Relaxed structures from a DFT study of an As dangling bond (backed by one As, one Ga and one In) near the interface of Al2O3 on As-terminated In0.5Ga0.5As(001)

They can include metastable forms and reference structures, such as a clean host or a free molecule. Learned potentials proposed many of the starting structures, and made any amorphous part.

A reaction's end (Al58As56Ga24H5In24O81, net moment 1 μB), relaxed in r2SCAN:
248
Lattice="11.849 0 0 0 11.7451 0 -0.5169 -0.4714 31.2563" pbc="T T T"
As 0.937 0.752 0.235
As 7.941 2.078 0.235
As 4.143 4.721 0.209
As 8.13 7.754 0.264
As 10.679 4.873 0.408
H 5.25 5.75 0.373
As 0.702 6.538 0.496
As 3.489 9.38 0.644
As 9.618 9.717 0.636
In -0.021 2.786 1.562
In 5.816 8.743 1.556
Ga 2.673 11.499 1.605
Ga 8.54 0.027 1.743
In 5.741 2.971 1.688
Ga 2.647 5.742 1.909
Ga 9.03 5.968 1.867
In 11.716 8.644 1.886
As 4.132 1.333 3.017
As 10.107 1.415 3.104
As 7.416 4.444 3.112
As 4.214 7.219 3.183
As 7.278 10.198 3.211
As 1.443 4.142 3.302
As 1.423 10.164 3.307
As 10.165 7.316 3.518
In 5.689 -0.047 4.642
Ga 8.721 2.861 4.575
Ga 2.88 2.755 4.679
In 5.753 5.754 4.692
Ga 2.841 8.672 4.675
In 11.618 11.658 4.666
In 11.752 5.677 4.781
Ga 8.684 8.786 4.77
As 1.454 1.327 6.13
As 7.358 1.396 6.079
As 4.161 10.185 6.143
As 4.208 4.238 6.16
As 10.055 4.26 6.159
As 1.492 7.219 6.167
As 7.321 7.263 6.167
As 10.074 10.217 6.202
Ga 8.708 -0.049 7.601
In 5.809 2.814 7.644
In 11.711 2.813 7.6
Ga 2.838 5.737 7.596
Ga 8.713 5.788 7.6
In 5.755 8.741 7.649
In 11.707 8.697 7.612
Ga 2.798 11.621 7.623
As 4.181 1.348 9.089
As 10.097 1.368 9.071
As 1.454 4.306 9.059
As 7.373 4.33 9.099
As 4.17 7.212 9.069
As 10.087 7.24 9.079
As 1.448 10.161 9.101
As 7.374 10.223 9.085
In -0.152 -0.094 10.547
Ga 2.82 2.846 10.522
Ga 8.769 2.864 10.523
In -0.171 5.745 10.534
Ga 2.806 8.652 10.542
Ga 8.739 8.748 10.545
In 5.796 -0.078 10.589
In 5.749 5.779 10.575
As 1.429 1.428 11.984
As 7.399 1.459 12.017
As 10.147 4.243 12.042
As 1.408 7.199 12.014
As 7.361 7.263 11.998
As 4.215 10.107 11.965
As 10.124 10.198 12.035
As 4.163 4.284 12.052
Ga 2.825 -0.119 13.289
Ga 8.725 5.744 13.382
Ga 8.81 0.034 13.452
Ga 2.737 5.715 13.494
In -0.147 8.688 13.511
In 5.804 8.71 13.55
In -0.099 2.836 13.614
In 5.821 2.891 13.558
As 4.168 1.278 14.79
As 1.456 10.303 14.812
As 4.057 7.216 14.899
As 10.013 7.173 14.879
As 7.48 10.314 14.852
As 7.392 4.449 15.024
As 10.169 1.383 15.128
As 1.456 4.281 15.189
In 5.715 -0.153 16.332
Ga 2.903 8.937 16.27
Ga 8.855 8.851 16.317
Ga 2.704 2.413 16.417
Ga 8.753 2.975 16.464
In 11.56 5.82 16.508
In 5.728 5.959 16.472
In -0.114 -0.232 16.608
As 0.819 8.01 17.498
As 6.691 8.147 17.534
H 8.532 0.367 17.716
H 5.072 4.523 17.712
As 2.082 0.505 17.832
As 7.404 1.377 17.752
As 4.723 9.707 17.862
As 4.464 2.995 18.03
As 10.689 9.462 17.955
As 9.984 4.535 18.241
H 1.154 7.73 18.951
Al 2.908 3.865 19.519
O 1.345 4.642 19.748
O 9.572 -0.275 19.766
O 6.846 5.902 19.801
Al -0.224 3.717 19.871
Al 6.894 7.84 19.926
O -0.041 1.931 19.968
Al 8.601 5.703 19.971
Al 1.531 1.025 20.13
Al 7.466 1.737 20.195
O 6.902 9.597 20.26
O 4.458 0.344 20.391
O 8.747 7.473 20.414
Al 10.379 1.013 20.524
O 9.131 2.318 20.529
O 3.78 5.144 20.501
Al 8.293 10.653 20.552
Al 5.582 10.819 20.641
Al 4.483 2 20.665
O 6.118 2.804 20.694
O 2.634 2.464 20.77
O 7.093 0.166 20.943
Al 5.44 5.726 20.855
Al 2.094 5.831 21.034
O 5.409 7.492 21.073
O 1.075 -0.157 21.305
O 2.606 7.5 21.415
O 11.112 3.85 21.597
O 8.706 4.943 21.595
O 0.361 6.368 21.604
Al 9.818 8.226 21.677
O -0.335 8.863 21.871
O 9.106 9.852 21.904
Al 9.31 3.311 22.025
Al 4.115 8.297 22.018
O 4.698 10.01 22.026
O 10.464 0.717 22.305
O 6.209 5.121 22.389
Al 1.054 7.822 22.411
Al 0.615 10.367 22.402
O 4.407 2.665 22.46
Al 6.155 3.313 22.45
O 1.972 4.731 22.479
O 7.774 2.532 22.648
Al 0.173 4.96 22.632
Al 2.677 3.138 22.689
Al 7.892 5.885 22.916
O 9.263 7.139 22.997
O 1.902 9.367 23.055
Al 9.71 10.829 23.245
O 1.195 2.412 23.322
Al 11.373 1.824 23.363
Al 4.763 10.963 23.578
O 10.068 2.985 23.685
O 4.079 7.696 23.723
O 5.863 0.727 23.752
O 11.384 10.71 23.848
O 8.439 0 24.022
Al 7.445 1.463 24.017
O 3.503 0.502 24.109
O 1.221 7.252 24.103
O 7.066 7.047 24.226
O 6.095 3.134 24.307
O 11.424 5.145 24.315
Al 4.61 1.931 24.42
O 8.286 4.84 24.378
O 6.105 9.987 24.372
O 9.03 9.414 24.547
O 3.201 3.273 24.6
Al 8.786 7.691 24.633
Al 2.562 8.537 24.574
Al 5.373 7.164 24.786
Al 9.931 4.287 24.902
O 3.738 9.952 24.854
O -0.068 1.393 25.046
Al 7.683 10.424 24.969
Al 6.659 4.603 25.106
Al 1.506 2.386 25.204
O 5.101 5.457 25.264
Al 0.814 6.018 25.334
Al -0.152 -0.301 25.422
Al 2.996 -0.308 25.67
O 7.88 1.65 25.808
Al 3.589 4.586 25.795
O 2.483 5.887 25.946
O 9.554 6.93 25.963
Al 5.289 9.829 25.992
O 1.336 10.727 25.953
O 0.97 3.703 26.223
O 2.432 1.293 26.278
O 4.918 1.957 26.254
O 5.306 8.069 26.317
O 2.217 8.419 26.332
O 9.841 3.441 26.448
O 10.285 0.006 26.491
Al 9.512 1.646 26.597
O 7.077 10.237 26.604
Al 6.535 2.308 26.762
O 6.806 4.072 26.754
O 0.29 6.669 26.908
O 4.393 11.102 26.876
Al 10.584 7.512 27.237
O 11.131 9.216 27.267
O 3.493 3.835 27.446
Al 1.123 9.533 27.353
Al 3.483 2.017 27.53
Al 2.136 6.959 27.48
Al 1.091 3.646 27.97
Al 10.597 10.786 27.996
Al 5.196 7.598 28.052
Al 9.678 3.689 28.296
Al 6.745 4.825 28.349
O 3.824 6.509 28.258
Al 7.661 9.999 28.268
O 9.363 1.913 28.369
O 6.879 1.998 28.426
O 6.579 6.561 28.431
O 8.382 8.448 28.376
O 0.434 11.103 28.387
O 1.827 2.114 28.606
Al 4.729 11.203 28.642
O 11.339 4.085 28.677
O 1.673 5.269 28.705
O 1.757 8.42 28.672
O 9.024 11.092 28.728
O 8.451 4.889 28.768
O 10.329 6.737 28.836
O 4.688 9.142 28.776
O 4.431 1.321 28.901
Al 3.605 4.87 28.973
O 6.522 11.157 29.022
Al 8.429 6.843 29.098
Al 7.985 0.79 29.207
O 5.408 4.075 29.21
O 2.949 11.018 29.169
Al 1.529 0.443 29.342
Al -0.101 5.709 29.358
Al 3.046 9.258 29.584
Al 5.652 2.334 29.699
H 9.53 9.434 30.463

A reaction's end (Al58As56Ga24H5In24O81, net moment 1 μB), relaxed in r2SCAN:
248
Lattice="11.849 0 0 0 11.7451 0 -0.5169 -0.4714 31.2563" pbc="T T T"
As 0.933 0.744 0.225
As 7.94 2.073 0.236
As 4.137 4.715 0.206
As 8.12 7.746 0.259
As 10.659 4.851 0.408
H 5.245 5.741 0.39
As 0.682 6.517 0.501
As 3.472 9.361 0.637
As 9.604 9.707 0.641
In 11.812 2.767 1.566
In 5.796 8.73 1.561
Ga 2.655 11.479 1.606
Ga 8.526 0.014 1.749
In 5.725 2.953 1.688
Ga 2.631 5.725 1.91
Ga 9.012 5.952 1.865
In 11.697 8.624 1.891
As 4.111 1.316 3.018
As 10.09 1.399 3.111
As 7.394 4.428 3.116
As 4.191 7.202 3.19
As 7.258 10.185 3.214
As 1.423 4.127 3.305
As 1.402 10.147 3.31
As 10.142 7.298 3.52
In 5.664 -0.065 4.647
Ga 8.698 2.845 4.581
Ga 2.856 2.737 4.683
In 5.724 5.731 4.699
Ga 2.815 8.654 4.684
In 11.596 11.637 4.674
In 11.728 5.659 4.785
Ga 8.658 8.766 4.774
As 1.43 1.31 6.136
As 7.33 1.379 6.087
As 4.176 4.217 6.171
As 10.029 4.244 6.165
As 1.46 7.201 6.177
As 7.293 7.243 6.171
As 4.134 10.168 6.151
As 10.046 10.198 6.208
Ga 8.678 -0.07 7.607
In 11.684 2.795 7.607
Ga 2.802 5.716 7.609
Ga 8.68 5.767 7.608
In 11.672 8.677 7.626
Ga 2.769 11.602 7.633
In 5.772 2.788 7.657
In 5.723 8.717 7.656
As 4.149 1.321 9.11
As 10.068 1.349 9.075
As 1.416 4.286 9.078
As 7.334 4.31 9.106
As 4.134 7.192 9.078
As 10.046 7.222 9.091
As 1.414 10.146 9.11
As 7.341 10.201 9.092
Ga 2.784 2.822 10.542
Ga 8.729 2.837 10.523
Ga 2.766 8.632 10.549
In 5.763 -0.115 10.611
In 11.665 -0.106 10.56
In 11.635 5.731 10.551
In 5.706 5.754 10.588
Ga 8.692 8.725 10.562
As 1.39 1.41 12.01
As 7.378 1.423 12.026
As 10.078 4.233 12.045
As 1.366 7.19 12.023
As 7.298 7.252 12.021
As 4.178 10.071 11.988
As 10.087 10.178 12.042
As 4.127 4.26 12.068
Ga 2.794 -0.145 13.312
Ga 8.652 5.726 13.399
Ga 8.782 -0.006 13.474
Ga 2.68 5.691 13.502
In -0.188 8.682 13.527
In -0.158 2.842 13.613
In 5.799 2.854 13.56
In 5.72 8.656 13.607
As 4.141 1.263 14.792
As 1.451 10.252 14.83
As 9.986 7.132 14.873
As 7.402 10.303 14.875
As 3.975 7.154 14.966
As 10.124 1.383 15.139
As 7.324 4.434 15.052
As 1.382 4.301 15.167
Ga 8.644 8.689 16.244
In 5.623 -0.185 16.377
Ga 2.798 2.577 16.398
Ga 2.73 8.805 16.391
Ga 8.717 2.977 16.489
In 5.501 5.719 16.546
In 0.006 -0.09 16.56
In -0.237 5.935 16.564
As 6.569 7.954 17.525
As 10.76 9.443 17.577
H 8.442 0.35 17.747
As 2.173 0.634 17.807
As 7.33 1.386 17.753
As 4.58 3.53 17.752
As 0.814 7.957 17.874
As 4.697 9.614 17.869
As 10.002 4.547 18.221
Al 3.011 3.954 19.431
O 1.403 4.652 19.741
O 9.673 11.421 19.739
Al -0.179 3.751 19.843
O 6.894 5.899 19.831
H 2.268 9.442 19.815
O -0.021 1.962 19.941
Al 6.936 7.832 19.917
Al 8.653 5.704 19.969
Al 1.563 1.091 20.099
H 2.475 10.079 20.141
Al 7.45 1.75 20.177
O 6.963 9.596 20.187
O 4.511 0.35 20.327
O 8.805 7.486 20.385
Al 10.403 1.022 20.486
O 9.13 2.305 20.505
O 3.82 5.162 20.549
Al 8.347 10.657 20.509
Al 5.622 10.799 20.574
O 2.746 2.508 20.656
O 6.085 2.794 20.707
Al 4.491 1.958 20.783
O 7.133 0.158 20.902
Al 5.475 5.743 20.869
Al 2.115 5.844 21.02
O 5.458 7.51 21.079
O 1.124 -0.05 21.333
O 2.641 7.496 21.427
O 11.142 3.86 21.574
O 8.744 4.947 21.598
O 0.371 6.394 21.594
Al 9.856 8.237 21.669
O -0.302 8.905 21.835
O 9.123 9.858 21.888
Al 9.34 3.306 22.001
Al 4.145 8.313 22.004
O 4.745 10.028 21.997
O 10.482 0.735 22.274
O 6.241 5.126 22.399
Al 1.084 7.855 22.376
Al 0.657 10.413 22.371
O 4.41 2.66 22.506
Al 6.18 3.328 22.461
O 1.979 4.768 22.487
O 7.795 2.544 22.634
Al 0.178 4.987 22.616
Al 2.709 3.21 22.747
Al 7.927 5.887 22.917
O 9.287 7.153 22.987
O 1.94 9.403 23.022
Al 9.736 10.848 23.215
Al 11.414 1.832 23.327
O 1.236 2.428 23.306
Al 4.8 10.972 23.56
O 5.893 0.745 23.731
O 10.104 2.992 23.664
O 4.108 7.717 23.714
O 11.41 10.726 23.818
O 8.472 0.016 24.01
Al 7.475 1.475 24.009
O 3.537 0.51 24.105
O 1.229 7.306 24.082
O 7.092 7.049 24.225
O 6.121 3.147 24.309
O 11.444 5.167 24.308
Al 4.636 1.937 24.426
O 8.315 4.844 24.38
O 6.137 10.004 24.362
O 9.06 9.428 24.532
O 3.22 3.297 24.612
Al 8.809 7.707 24.624
Al 2.584 8.566 24.553
Al 5.396 7.178 24.779
O 3.77 9.965 24.839
Al 9.962 4.284 24.892
O -0.035 1.39 25.009
Al 7.718 10.439 24.958
Al 6.682 4.623 25.107
Al 1.52 2.384 25.206
O 5.117 5.473 25.263
Al 0.818 6.082 25.308
Al -0.132 -0.297 25.399
Al 3.023 -0.303 25.661
O 7.898 1.656 25.803
Al 3.603 4.609 25.803
O 2.476 5.893 25.929
O 1.358 10.731 25.931
O 9.571 6.952 25.959
Al 5.319 9.842 25.981
O 0.973 3.676 26.237
O 2.458 1.295 26.274
O 4.941 1.962 26.253
O 5.332 8.084 26.31
O 2.244 8.429 26.315
O 9.861 3.445 26.441
O 10.316 0.023 26.48
Al 9.528 1.654 26.595
O 7.109 10.248 26.593
Al 6.555 2.319 26.759
O 6.821 4.083 26.752
O 0.302 6.699 26.895
O 4.415 11.103 26.871
Al 10.593 7.533 27.239
O 11.149 9.234 27.26
Al 1.144 9.543 27.337
O 3.513 3.846 27.445
Al 3.499 2.026 27.529
Al 2.148 6.97 27.467
Al 1.099 3.646 27.974
Al 5.209 7.608 28.043
Al 10.625 10.806 27.988
O 3.837 6.514 28.24
Al 9.692 3.697 28.294
Al 6.757 4.835 28.348
Al 7.689 10.006 28.257
O 9.378 1.921 28.366
O 6.898 2.008 28.424
O 6.592 6.571 28.425
O 8.407 8.453 28.368
O 0.465 11.116 28.372
O 1.851 2.121 28.61
Al 4.75 11.206 28.638
O 11.35 4.091 28.684
O 1.682 5.28 28.698
O 1.775 8.431 28.657
O 9.049 11.102 28.719
O 8.466 4.9 28.76
O 10.347 6.745 28.833
O 4.703 9.146 28.778
O 4.452 1.327 28.894
Al 3.617 4.88 28.971
O 6.545 11.16 29.01
Al 8.444 6.849 29.095
Al 8 0.795 29.204
O 5.423 4.085 29.213
O 2.973 11.026 29.175
Al 1.552 0.449 29.344
Al -0.086 5.717 29.357
Al 3.059 9.264 29.581
Al 5.668 2.342 29.697
H 9.516 9.436 30.469

A reaction's end (Al58As56Ga24H5In24O81, net moment 1 μB), relaxed in r2SCAN:
248
Lattice="11.849 0 0 0 11.7451 0 -0.5169 -0.4714 31.2563" pbc="T T T"
As 0.923 0.71 0.223
As 4.111 4.695 0.199
As 8.108 7.702 0.249
As 7.975 2.045 0.269
As 10.621 4.787 0.395
H 5.231 5.7 0.418
As 0.646 6.467 0.512
As 3.467 9.33 0.635
As 9.598 9.667 0.637
In 11.789 2.724 1.567
In 5.715 2.9 1.649
In 5.792 8.692 1.551
Ga 2.644 11.442 1.606
Ga 8.545 -0.026 1.734
Ga 8.983 5.895 1.847
Ga 2.607 5.696 1.9
In 11.679 8.584 1.884
As 4.102 1.277 3.003
As 10.086 1.353 3.117
As 7.369 4.373 3.097
As 4.18 7.164 3.173
As 7.259 10.145 3.197
As 1.411 4.085 3.291
As 1.389 10.101 3.299
As 10.119 7.246 3.502
Ga 8.684 2.799 4.561
In 5.653 11.63 4.623
Ga 2.843 2.694 4.665
In 5.708 5.684 4.675
Ga 2.807 8.611 4.664
In 11.587 11.588 4.666
In 11.706 5.609 4.765
Ga 8.641 8.716 4.755
As 1.42 1.264 6.118
As 7.316 1.33 6.064
As 10.013 4.19 6.146
As 1.448 7.152 6.148
As 7.277 7.192 6.149
As 4.124 10.121 6.13
As 4.162 4.175 6.152
As 10.031 10.146 6.191
In 5.759 2.739 7.626
In 11.667 2.742 7.577
Ga 2.786 5.672 7.583
Ga 8.667 5.715 7.575
In 11.66 8.621 7.594
In 5.711 8.669 7.626
Ga 2.759 11.556 7.602
Ga 8.661 11.627 7.582
As 1.399 4.236 9.046
As 4.133 1.273 9.077
As 10.052 1.299 9.056
As 7.317 4.263 9.079
As 4.123 7.146 9.056
As 10.034 7.162 9.053
As 1.402 10.096 9.075
As 7.326 10.152 9.066
Ga 2.775 2.777 10.496
Ga 8.706 2.789 10.492
In 11.611 5.668 10.508
Ga 2.757 8.595 10.511
Ga 8.692 8.668 10.511
In 11.643 11.569 10.524
In 5.688 5.698 10.561
In 5.741 11.583 10.568
As 1.379 1.352 11.958
As 7.344 1.376 11.989
As 4.107 4.199 12.044
As 10.057 4.182 12.019
As 1.349 7.141 11.967
As 7.294 7.204 11.975
As 4.164 10.03 11.968
As 10.068 10.109 12.009
Ga 2.782 -0.171 13.274
Ga 8.754 -0.059 13.403
Ga 2.665 5.66 13.43
Ga 8.635 5.685 13.366
In -0.188 2.747 13.549
In 5.792 2.815 13.536
In -0.199 8.608 13.476
In 5.741 8.621 13.556
As 4.147 1.2 14.79
As 9.954 7.103 14.849
As 1.448 10.192 14.788
As 7.414 10.246 14.847
As 3.999 7.094 14.895
As 7.31 4.401 15.021
As 10.066 1.314 15.063
As 1.34 4.264 15.074
Ga 2.84 2.663 16.261
Ga 8.761 8.742 16.274
Ga 2.865 8.804 16.261
In 5.688 -0.227 16.37
Ga 8.73 2.952 16.449
In -0.255 11.38 16.411
In 5.531 5.721 16.513
In 11.496 5.773 16.494
H 2.839 -0.146 17.457
As 0.743 7.962 17.495
As 6.593 7.95 17.514
H 8.441 0.358 17.749
As 1.749 0.871 17.69
As 4.558 3.553 17.718
As 7.327 1.391 17.761
As 10.61 9.435 17.903
As 4.697 9.555 17.859
As 9.998 4.541 18.305
H 1.043 7.674 18.953
Al 3.035 3.999 19.426
O 9.632 -0.2 19.755
O 1.431 4.699 19.77
O 6.908 5.928 19.846
Al -0.156 3.813 19.902
Al 6.938 7.874 19.918
O 0.014 2.013 19.967
Al 8.669 5.751 20.005
Al 1.584 1.111 20.108
Al 7.466 1.78 20.19
O 6.959 9.651 20.177
O 4.516 0.365 20.288
O 8.786 7.533 20.415
Al 10.411 1.105 20.511
O 9.133 2.374 20.544
O 2.775 2.493 20.513
Al 8.351 10.708 20.516
O 3.844 5.192 20.56
Al 5.644 10.852 20.625
O 6.082 2.808 20.72
Al 4.488 1.971 20.78
Al 5.496 5.782 20.884
O 7.135 0.201 20.953
Al 2.152 5.872 21.05
O 5.47 7.551 21.091
O 1.176 -0.096 21.27
O 2.651 7.552 21.406
O 11.172 3.881 21.638
O 8.759 4.997 21.636
O 0.402 6.42 21.605
Al 9.86 8.284 21.673
O -0.287 8.931 21.835
O 9.146 9.913 21.884
Al 9.338 3.357 22.048
Al 4.158 8.353 22.016
O 4.755 10.072 22.02
O 10.535 0.796 22.287
O 6.243 5.158 22.414
Al 1.098 7.891 22.383
Al 0.67 10.438 22.371
O 4.377 2.698 22.494
Al 6.168 3.357 22.471
O 2.01 4.82 22.53
O 7.793 2.594 22.663
Al 0.199 5.036 22.657
Al 2.743 3.297 22.897
Al 7.929 5.935 22.945
O 9.308 7.197 22.999
O 1.957 9.434 23.027
Al 9.75 10.887 23.227
O 1.265 2.475 23.349
Al 11.426 1.907 23.357
Al 4.808 11.007 23.59
O 5.899 0.784 23.737
O 10.098 3.039 23.712
O 4.117 7.744 23.718
O 11.426 10.755 23.815
O 8.487 0.063 24.014
Al 7.481 1.515 24.029
O 3.548 0.544 24.139
O 1.241 7.342 24.085
O 7.104 7.116 24.215
O 6.1 3.179 24.317
O -0.394 5.206 24.34
O 8.306 4.889 24.412
O 6.155 10.052 24.379
Al 4.656 1.954 24.479
O 9.079 9.478 24.531
Al 8.826 7.756 24.63
Al 2.597 8.601 24.567
O 3.256 3.332 24.675
Al 5.413 7.214 24.786
Al 9.959 4.34 24.939
O 3.786 9.992 24.852
O -0.022 1.409 25.02
Al 7.738 10.485 24.972
Al 6.681 4.631 25.137
Al 1.518 2.389 25.265
O 5.134 5.513 25.287
Al 0.817 6.146 25.329
Al -0.126 -0.279 25.406
Al 3.036 -0.284 25.69
O 7.898 1.682 25.826
Al 3.624 4.657 25.858
O 2.469 5.914 25.943
O 1.369 10.749 25.926
O 9.589 6.985 25.955
Al 5.344 9.872 26.001
O 2.475 1.31 26.312
O 4.96 1.974 26.29
O 0.976 3.68 26.278
O 5.345 8.115 26.316
O 2.255 8.45 26.324
O 10.323 0.054 26.487
O 9.861 3.478 26.474
Al 9.534 1.686 26.618
O 7.135 10.27 26.604
Al 6.568 2.327 26.815
O 6.816 4.091 26.778
O 0.3 6.747 26.911
O 4.432 11.123 26.89
Al 10.579 7.574 27.263
O 11.156 9.27 27.266
Al 1.151 9.567 27.345
O 3.526 3.87 27.477
Al 2.147 6.992 27.492
Al 3.512 2.049 27.573
Al 1.112 3.669 28.011
Al 5.216 7.63 28.049
Al 10.643 10.842 28.003
O 3.847 6.534 28.24
Al 9.703 3.711 28.345
O 8.444 8.46 28.348
Al 7.717 10.017 28.268
O 9.394 1.933 28.388
Al 6.764 4.859 28.369
O 6.601 6.596 28.412
O 0.49 11.147 28.363
O 6.915 2.03 28.476
O 1.871 2.144 28.644
O 11.365 4.112 28.71
O 1.687 5.322 28.702
O 1.782 8.458 28.664
O 9.068 11.116 28.734
Al 4.768 11.223 28.662
O 8.474 4.926 28.765
O 10.355 6.763 28.847
O 4.713 9.166 28.786
O 4.476 1.344 28.921
Al 3.631 4.91 29.003
O 6.564 11.165 29.02
Al 8.453 6.862 29.106
Al 8.015 0.801 29.242
O 5.435 4.114 29.237
O 2.991 11.046 29.193
Al 1.566 0.465 29.368
Al -0.077 5.744 29.37
Al 3.07 9.282 29.594
Al 5.674 2.372 29.751
H 9.528 9.397 30.469

A reaction's end (Al58As56Ga24H5In24O81, net moment 1 μB), relaxed in r2SCAN:
248
Lattice="11.849 0 0 0 11.7451 0 -0.5169 -0.4714 31.2563" pbc="T T T"
As 0.936 0.748 0.226
As 7.944 2.074 0.233
As 4.145 4.716 0.208
As 8.121 7.747 0.258
As 10.662 4.856 0.404
H 5.253 5.742 0.389
As 0.686 6.52 0.494
As 3.48 9.371 0.644
As 9.606 9.708 0.638
In 11.813 2.773 1.563
In 5.802 8.731 1.562
Ga 2.66 11.487 1.607
Ga 8.529 0.016 1.746
In 5.73 2.957 1.687
Ga 2.634 5.729 1.905
Ga 9.015 5.956 1.863
In 11.702 8.628 1.885
As 4.115 1.323 3.017
As 10.091 1.404 3.107
As 7.398 4.434 3.112
As 4.193 7.206 3.186
As 7.261 10.189 3.213
As 1.425 4.132 3.3
As 1.404 10.153 3.305
As 10.146 7.305 3.516
In 5.666 -0.06 4.645
Ga 8.7 2.851 4.577
Ga 2.858 2.744 4.68
In 5.727 5.736 4.695
Ga 2.817 8.66 4.677
In 11.598 11.643 4.668
In 11.73 5.665 4.781
Ga 8.662 8.772 4.771
As 1.43 1.317 6.131
As 7.331 1.387 6.081
As 4.134 10.174 6.145
As 4.177 4.226 6.167
As 10.03 4.251 6.16
As 1.462 7.211 6.17
As 7.293 7.25 6.165
As 10.048 10.206 6.202
Ga 8.68 -0.061 7.6
In 11.685 2.803 7.601
Ga 2.803 5.727 7.602
Ga 8.681 5.775 7.602
In 5.723 8.725 7.65
In 11.675 8.686 7.619
Ga 2.769 11.609 7.627
In 5.774 2.796 7.65
As 4.149 1.33 9.1
As 10.067 1.359 9.069
As 1.415 4.3 9.067
As 7.334 4.319 9.101
As 4.135 7.201 9.073
As 10.046 7.232 9.082
As 1.413 10.156 9.105
As 7.342 10.211 9.081
Ga 2.785 2.837 10.525
Ga 8.729 2.847 10.518
In 11.633 5.74 10.542
Ga 2.766 8.642 10.543
In 5.767 -0.102 10.599
In 11.663 -0.096 10.556
In 5.707 5.764 10.583
Ga 8.693 8.735 10.551
As 1.387 1.435 11.992
As 7.376 1.435 12.021
As 10.075 4.248 12.04
As 1.363 7.199 12.015
As 7.305 7.262 12.011
As 4.183 10.084 11.973
As 10.08 10.19 12.035
As 4.127 4.266 12.057
Ga 2.799 -0.117 13.278
Ga 8.652 5.738 13.401
Ga 8.777 0.005 13.472
Ga 2.677 5.694 13.487
In -0.196 8.693 13.516
In -0.161 2.858 13.606
In 5.8 2.869 13.556
In 5.727 8.669 13.59
As 4.143 1.274 14.781
As 1.451 10.285 14.778
As 9.987 7.143 14.878
As 3.989 7.153 14.933
As 7.393 10.317 14.875
As 10.118 1.401 15.131
As 7.32 4.446 15.055
As 1.38 4.311 15.165
Ga 8.628 8.696 16.244
Ga 2.75 8.834 16.302
In 5.612 -0.174 16.382
Ga 2.797 2.58 16.387
In 0.011 -0.075 16.526
Ga 8.717 2.994 16.495
In 5.492 5.729 16.551
In -0.224 5.956 16.575
As 6.539 7.971 17.526
As 10.786 9.455 17.54
H 8.44 0.358 17.74
As 2.173 0.63 17.791
As 7.329 1.393 17.754
As 4.558 3.54 17.759
As 0.889 8.014 17.796
As 4.644 9.625 17.85
As 9.985 4.561 18.227
Al 2.981 3.95 19.436
H 10.759 7.516 19.651
O 9.647 11.411 19.738
O 1.378 4.653 19.76
O 6.806 5.86 19.789
Al -0.195 3.734 19.85
Al 6.863 7.838 19.927
O -0.02 1.943 19.951
Al 8.557 5.687 19.959
Al 1.566 1.057 20.087
H 11.171 7.12 20.138
Al 7.45 1.745 20.181
O 6.915 9.612 20.178
O 4.506 0.36 20.309
Al 10.399 1.001 20.485
O 9.133 2.292 20.508
O 8.632 7.466 20.455
Al 8.321 10.648 20.511
O 3.793 5.152 20.563
Al 5.606 10.817 20.598
O 2.733 2.496 20.661
O 6.088 2.796 20.704
Al 4.489 1.968 20.766
O 7.125 0.161 20.924
Al 5.441 5.732 20.88
Al 2.115 5.838 21.049
O 5.422 7.502 21.09
O 1.141 -0.127 21.282
O 2.621 7.51 21.431
O 11.129 3.859 21.579
O 8.71 4.929 21.581
O 0.393 6.372 21.648
Al 9.835 8.207 21.644
O -0.315 8.888 21.885
O 9.115 9.835 21.873
Al 9.333 3.3 21.998
Al 4.122 8.319 22.019
O 4.725 10.034 22.006
O 10.497 0.711 22.269
O 6.227 5.123 22.404
Al 1.076 7.846 22.421
Al 0.658 10.395 22.378
O 4.412 2.645 22.5
Al 6.178 3.322 22.46
O 1.986 4.743 22.505
O 7.791 2.532 22.633
Al 0.187 4.949 22.64
Al 2.707 3.178 22.738
Al 7.922 5.887 22.906
O 9.31 7.123 22.984
O 1.94 9.392 23.048
Al 9.741 10.81 23.213
Al 11.403 1.81 23.34
O 1.229 2.404 23.305
Al 4.796 10.964 23.573
O 5.894 0.731 23.742
O 10.098 2.979 23.663
O 4.105 7.711 23.724
O 11.416 10.729 23.826
O 8.477 -0.004 23.999
Al 7.481 1.455 24.003
O 3.534 0.503 24.112
O 1.234 7.293 24.118
O 7.1 7.052 24.213
O 6.116 3.139 24.307
O -0.401 5.144 24.323
Al 4.638 1.928 24.429
O 8.313 4.839 24.372
O 6.139 9.988 24.362
O 9.067 9.413 24.519
O 3.22 3.282 24.613
Al 8.827 7.689 24.614
Al 2.588 8.555 24.578
Al 5.405 7.174 24.778
Al 9.955 4.274 24.892
O 3.774 9.958 24.851
O -0.04 1.39 25.028
Al 7.722 10.422 24.952
Al 6.683 4.611 25.102
Al 1.523 2.379 25.21
O 5.124 5.468 25.262
Al 0.825 6.05 25.331
Al -0.128 -0.302 25.409
Al 3.025 -0.31 25.67
O 7.905 1.645 25.796
Al 3.611 4.599 25.802
O 2.49 5.887 25.944
O 1.362 10.723 25.941
O 9.582 6.942 25.957
Al 5.326 9.835 25.987
O 0.985 3.682 26.236
O 2.459 1.289 26.28
O 4.944 1.955 26.255
O 5.341 8.076 26.313
O 2.255 8.426 26.338
O 9.862 3.436 26.441
O 10.315 0.009 26.484
Al 9.534 1.643 26.594
O 7.118 10.241 26.59
O 6.827 4.072 26.748
Al 6.562 2.308 26.754
O 0.309 6.684 26.914
O 4.424 11.1 26.875
Al 10.598 7.525 27.241
O 11.155 9.224 27.266
O 3.521 3.838 27.446
Al 1.149 9.537 27.352
Al 3.506 2.019 27.532
Al 2.157 6.963 27.482
Al 1.109 3.643 27.977
Al 5.216 7.601 28.047
Al 10.627 10.795 27.994
Al 9.698 3.688 28.293
Al 6.764 4.826 28.344
O 3.845 6.509 28.252
Al 7.694 10 28.256
O 9.386 1.912 28.365
O 6.904 1.998 28.419
O 6.599 6.561 28.424
O 8.41 8.446 28.366
O 0.466 11.109 28.379
O 1.856 2.116 28.612
Al 4.755 11.2 28.642
O 11.357 4.087 28.68
O 1.693 5.271 28.704
O 1.776 8.422 28.674
O 9.053 11.094 28.724
O 8.471 4.891 28.759
O 10.346 6.739 28.835
O 4.708 9.14 28.78
O 4.457 1.32 28.898
Al 3.626 4.872 28.974
O 6.55 11.152 29.011
Al 8.446 6.842 29.094
Al 8.006 0.788 29.205
O 5.431 4.076 29.212
O 2.975 11.02 29.173
Al 1.555 0.445 29.346
Al -0.081 5.715 29.35
Al 3.065 9.259 29.587
Al 5.677 2.334 29.695
H 9.515 9.436 30.466
